Relaxed structures: Cmc21 BaMgF4(010) on P63/mmc WSe2(0001)

4 cells of BaMgF4(010) on 10 of WSe2(0001), with [001] along [1-100]; the film is strained by +0.4% and −0.9% in the plane and +0.3% along its normal. The learned potential PET-MAD placed the film on the substrate, for up to three pairs of terminations. DFT then relaxed up to 6 Å on each side of the interface, with the rest of the substrate held and the rest of the film rigid, and the same atoms of each slab alone.

The interface (24 Ba, 96 F, 24 Mg, 80 Se and 40 W atoms), relaxed in r2SCAN+rVV10:
264
Lattice="0 5.7146 0 -16.4966 0 0 0 0 60.48" pbc="T T F"
Se -14.841 0.946 7.339
Se -11.541 0.946 7.339
Se -8.242 0.946 7.339
Se -4.942 0.946 7.339
Se -1.643 0.946 7.339
Se -16.49 3.803 7.339
Se -13.191 3.803 7.339
Se -9.892 3.803 7.339
Se -6.592 3.803 7.339
Se -3.293 3.803 7.339
W -16.493 1.898 9.002
W -13.194 1.898 9.002
W -9.894 1.898 9.002
W -6.595 1.898 9.002
W -3.296 1.898 9.002
W -14.843 4.755 9.002
W -11.544 4.755 9.002
W -8.245 4.755 9.002
W -4.945 4.755 9.002
W -1.646 4.755 9.002
Se -14.843 0.945 10.663
Se -11.544 0.945 10.663
Se -8.245 0.945 10.663
Se -4.945 0.945 10.663
Se -1.646 0.945 10.663
Se -16.493 3.803 10.663
Se -13.193 3.803 10.663
Se -9.894 3.803 10.663
Se -6.595 3.803 10.663
Se -3.296 3.803 10.663
Se -13.197 1.905 13.979
Se -9.898 1.905 13.979
Se -6.599 1.905 13.979
Se -3.299 1.905 13.979
Se 0 1.905 13.979
Se -14.847 4.762 13.979
Se -11.548 4.762 13.979
Se -8.248 4.762 13.979
Se -4.949 4.762 13.979
Se -1.65 4.762 13.979
W -14.847 0.952 15.645
W -11.548 0.952 15.645
W -8.248 0.952 15.645
W -4.949 0.952 15.645
W -1.65 0.952 15.645
W -13.197 3.81 15.645
W -9.898 3.81 15.645
W -6.599 3.81 15.645
W -3.299 3.81 15.645
W 0 3.81 15.645
Se -13.197 1.905 17.311
Se -9.898 1.905 17.311
Se -6.599 1.905 17.311
Se -3.299 1.905 17.311
Se 0 1.905 17.311
Se -14.847 4.762 17.311
Se -11.548 4.762 17.311
Se -8.248 4.762 17.311
Se -4.949 4.762 17.311
Se -1.65 4.762 17.311
Se -14.847 0.952 20.52
Se -11.548 0.952 20.52
Se -8.248 0.952 20.52
Se -4.949 0.952 20.52
Se -1.65 0.952 20.52
Se -13.197 3.81 20.52
Se -9.898 3.81 20.52
Se -6.599 3.81 20.52
Se -3.299 3.81 20.52
Se 0 3.81 20.52
W -13.197 1.905 22.187
W -9.898 1.905 22.187
W -6.599 1.905 22.187
W -3.299 1.905 22.187
W 0 1.905 22.187
W -14.847 4.762 22.187
W -11.548 4.762 22.187
W -8.248 4.762 22.187
W -4.949 4.762 22.187
W -1.65 4.762 22.187
Se -14.847 0.952 23.853
Se -11.548 0.952 23.853
Se -8.248 0.952 23.853
Se -4.949 0.952 23.853
Se -1.65 0.952 23.853
Se -13.197 3.81 23.853
Se -9.898 3.81 23.853
Se -6.599 3.81 23.853
Se -3.299 3.81 23.853
Se 0 3.81 23.853
Se -16.481 1.792 27.14
Se -13.183 1.791 27.14
Se -9.884 1.782 27.135
Se -6.581 1.777 27.131
Se -3.281 1.784 27.136
Se -14.831 4.649 27.149
Se -11.533 4.648 27.142
Se -8.234 4.644 27.13
Se -4.931 4.645 27.133
Se -1.633 4.648 27.145
W -14.831 0.846 28.811
W -11.533 0.842 28.81
W -8.232 0.834 28.804
W -4.932 0.835 28.805
W -1.633 0.842 28.81
W -16.482 3.688 28.811
W -13.178 3.689 28.809
W -9.878 3.683 28.796
W -6.584 3.679 28.788
W -3.288 3.684 28.801
Se -16.482 1.792 30.479
Se -13.182 1.792 30.48
Se -9.88 1.785 30.478
Se -6.582 1.782 30.476
Se -3.284 1.786 30.478
Se -14.829 4.647 30.469
Se -11.52 4.641 30.462
Se -8.225 4.634 30.451
Se -4.944 4.635 30.454
Se -1.643 4.643 30.466
F -12.656 0.204 33.208
F -8.531 0.241 33.199
F -4.358 0.23 33.2
F -0.253 0.196 33.21
F -12.634 3.058 33.558
F -8.512 3.072 33.567
F -4.388 3.068 33.565
F -0.265 3.055 33.556
Ba -10.578 4.512 34.036
Ba -6.448 4.53 33.983
Ba -14.699 4.489 34.078
Ba -2.321 4.501 34.059
Mg -12.638 1.488 34.644
Mg -8.512 1.498 34.65
Mg -4.386 1.495 34.648
Mg -0.262 1.486 34.642
F -14.699 1.476 34.82
F -10.577 1.475 34.817
F -6.448 1.474 34.8
F -2.322 1.475 34.822
F -12.631 5.511 35.731
F -8.503 5.503 35.716
F -4.4 5.504 35.719
F -0.265 5.513 35.735
F -12.641 2.608 36.27
F -8.513 2.596 36.281
F -4.386 2.598 36.279
F -0.261 2.611 36.267
F -14.698 4.304 37.11
F -10.572 4.301 37.106
F -6.451 4.297 37.116
F -2.329 4.303 37.107
Mg -8.507 4.319 37.246
Mg -4.396 4.319 37.247
Mg -12.632 4.32 37.252
Mg -0.266 4.32 37.253
Ba -14.698 1.625 38.047
Ba -10.573 1.626 38.048
Ba -6.451 1.625 38.049
Ba -2.328 1.625 38.048
F -12.637 0.105 38.439
F -8.512 0.105 38.439
F -4.388 0.105 38.439
F -0.264 0.105 38.439
F -12.637 3.147 38.802
F -8.512 3.147 38.802
F -4.388 3.147 38.802
F -0.264 3.147 38.802
F -14.699 0.29 40.332
F -10.575 0.29 40.332
F -6.45 0.29 40.332
F -2.326 0.29 40.332
F -14.699 2.962 40.696
F -10.575 2.962 40.696
F -6.45 2.962 40.696
F -2.326 2.962 40.696
Ba -12.637 4.494 41.058
Ba -8.512 4.494 41.058
Ba -4.388 4.494 41.058
Ba -0.264 4.494 41.058
Mg -14.699 1.459 41.886
Mg -10.575 1.459 41.886
Mg -6.45 1.459 41.886
Mg -2.326 1.459 41.886
F -12.637 1.437 42.005
F -8.512 1.437 42.005
F -4.388 1.437 42.005
F -0.264 1.437 42.005
F -14.699 5.434 42.819
F -10.575 5.434 42.819
F -6.45 5.434 42.819
F -2.326 5.434 42.819
F -14.699 2.577 43.458
F -10.575 2.577 43.458
F -6.45 2.577 43.458
F -2.326 2.577 43.458
F -12.637 4.294 44.271
F -8.512 4.294 44.271
F -4.388 4.294 44.271
F -0.264 4.294 44.271
Mg -14.699 4.316 44.39
Mg -10.575 4.316 44.39
Mg -6.45 4.316 44.39
Mg -2.326 4.316 44.39
Ba -12.637 1.636 45.218
Ba -8.512 1.636 45.218
Ba -4.388 1.636 45.218
Ba -0.264 1.636 45.218
F -14.699 0.105 45.581
F -10.575 0.105 45.581
F -6.45 0.105 45.581
F -2.326 0.105 45.581
F -14.699 3.147 45.944
F -10.575 3.147 45.944
F -6.45 3.147 45.944
F -2.326 3.147 45.944
F -12.637 0.29 47.474
F -8.512 0.29 47.474
F -4.388 0.29 47.474
F -0.264 0.29 47.474
F -12.637 2.962 47.838
F -8.512 2.962 47.838
F -4.388 2.962 47.838
F -0.264 2.962 47.838
Ba -14.699 4.494 48.2
Ba -10.575 4.494 48.2
Ba -6.45 4.494 48.2
Ba -2.326 4.494 48.2
Mg -12.635 1.463 49.029
Mg -8.511 1.463 49.029
Mg -4.387 1.463 49.029
Mg -0.263 1.463 49.029
F -14.698 1.447 49.166
F -10.574 1.447 49.166
F -6.449 1.447 49.166
F -2.325 1.447 49.166
F -12.637 5.463 50.007
F -8.513 5.463 50.007
F -4.388 5.463 50.007
F -0.264 5.463 50.007
F -12.637 2.647 50.557
F -8.513 2.647 50.557
F -4.389 2.647 50.557
F -0.265 2.647 50.557
F -14.699 4.328 51.476
F -10.575 4.328 51.476
F -6.451 4.328 51.476
F -2.327 4.328 51.476
Mg -12.636 4.351 51.64
Mg -8.512 4.351 51.64
Mg -4.388 4.351 51.64
Mg -0.264 4.351 51.64
Ba -14.701 1.654 52.219
Ba -10.577 1.654 52.219
Ba -6.453 1.654 52.219
Ba -2.329 1.654 52.219
F -12.637 0.214 52.714
F -8.513 0.214 52.714
F -4.389 0.214 52.714
F -0.265 0.214 52.714
F -12.637 3.065 53.082
F -8.513 3.065 53.082
F -4.388 3.065 53.082
F -0.264 3.065 53.082

The strained slab of Cmc21 BaMgF4(010) alone (24 Ba, 96 F and 24 Mg atoms), relaxed in r2SCAN+rVV10:
144
Lattice="0 5.7146 0 -16.4966 0 0 0 0 33.6" pbc="T T F"
F -12.631 0.129 6.864
F -8.508 0.129 6.864
F -4.382 0.129 6.864
F -0.259 0.129 6.864
F -12.631 2.999 7.22
F -8.508 2.999 7.22
F -4.383 2.999 7.219
F -0.259 2.998 7.22
Ba -14.694 4.44 7.722
Ba -10.57 4.439 7.723
Ba -6.446 4.44 7.721
Ba -2.322 4.439 7.723
Mg -12.631 1.423 8.294
Mg -8.507 1.423 8.293
Mg -4.383 1.423 8.293
Mg -0.259 1.423 8.293
F -14.694 1.409 8.471
F -10.569 1.408 8.471
F -6.445 1.409 8.47
F -2.321 1.408 8.472
F -12.632 5.449 9.391
F -8.507 5.449 9.39
F -4.384 5.449 9.39
F -0.258 5.449 9.39
F -12.631 2.545 9.925
F -8.507 2.544 9.925
F -4.383 2.545 9.925
F -0.259 2.545 9.925
F -14.693 4.238 10.767
F -10.569 4.239 10.766
F -6.445 4.238 10.767
F -2.321 4.239 10.766
Mg -12.631 4.255 10.911
Mg -8.507 4.255 10.911
Mg -4.383 4.255 10.911
Mg -0.259 4.255 10.911
Ba -14.693 1.562 11.71
Ba -10.569 1.561 11.709
Ba -6.445 1.562 11.71
Ba -2.321 1.561 11.709
F -12.631 0.04 12.099
F -8.507 0.04 12.099
F -4.383 0.04 12.099
F -0.259 0.04 12.099
F -12.631 3.083 12.462
F -8.507 3.083 12.462
F -4.383 3.083 12.462
F -0.259 3.083 12.462
F -14.693 0.225 13.993
F -10.569 0.225 13.993
F -6.445 0.225 13.993
F -2.321 0.225 13.993
F -14.693 2.897 14.356
F -10.569 2.897 14.356
F -6.445 2.897 14.356
F -2.321 2.897 14.356
Ba -12.631 4.429 14.719
Ba -8.507 4.429 14.719
Ba -4.383 4.429 14.719
Ba -0.259 4.429 14.719
Mg -14.693 1.394 15.546
Mg -10.569 1.394 15.546
Mg -6.445 1.394 15.546
Mg -2.321 1.394 15.546
F -12.631 1.372 15.665
F -8.507 1.372 15.665
F -4.383 1.372 15.665
F -0.259 1.372 15.665
F -14.693 5.369 16.479
F -10.569 5.369 16.479
F -6.445 5.369 16.479
F -2.321 5.369 16.479
F -14.693 2.512 17.118
F -10.569 2.512 17.118
F -6.445 2.512 17.118
F -2.321 2.512 17.118
F -12.631 4.229 17.932
F -8.507 4.229 17.932
F -4.383 4.229 17.932
F -0.259 4.229 17.932
Mg -14.693 4.252 18.051
Mg -10.569 4.252 18.051
Mg -6.445 4.252 18.051
Mg -2.321 4.252 18.051
Ba -12.631 1.572 18.879
Ba -8.507 1.572 18.879
Ba -4.383 1.572 18.879
Ba -0.259 1.572 18.879
F -14.693 0.04 19.241
F -10.569 0.04 19.241
F -6.445 0.04 19.241
F -2.321 0.04 19.241
F -14.693 3.083 19.605
F -10.569 3.083 19.605
F -6.445 3.083 19.605
F -2.321 3.083 19.605
F -12.631 0.225 21.135
F -8.507 0.225 21.135
F -4.383 0.225 21.135
F -0.259 0.225 21.135
F -12.631 2.897 21.498
F -8.507 2.897 21.498
F -4.383 2.897 21.498
F -0.259 2.897 21.498
Ba -14.693 4.429 21.861
Ba -10.569 4.429 21.861
Ba -6.445 4.429 21.861
Ba -2.321 4.429 21.861
Mg -12.63 1.399 22.69
Mg -8.506 1.399 22.69
Mg -4.381 1.399 22.69
Mg -0.257 1.399 22.69
F -14.692 1.382 22.826
F -10.568 1.382 22.826
F -6.444 1.382 22.826
F -2.32 1.382 22.826
F -12.631 5.398 23.668
F -8.507 5.398 23.668
F -4.383 5.398 23.668
F -0.259 5.398 23.668
F -12.632 2.583 24.217
F -8.507 2.583 24.217
F -4.383 2.583 24.217
F -0.259 2.583 24.217
F -14.694 4.264 25.136
F -10.569 4.264 25.136
F -6.445 4.264 25.136
F -2.321 4.264 25.136
Mg -12.63 4.287 25.3
Mg -8.506 4.287 25.3
Mg -4.382 4.287 25.3
Mg -0.258 4.287 25.3
Ba -14.696 1.589 25.879
Ba -10.572 1.589 25.879
Ba -6.448 1.589 25.879
Ba -2.324 1.589 25.879
F -12.631 0.15 26.375
F -8.507 0.15 26.375
F -4.383 0.15 26.375
F -0.259 0.15 26.375
F -12.631 3 26.742
F -8.507 3 26.742
F -4.383 3 26.742
F -0.259 3 26.742
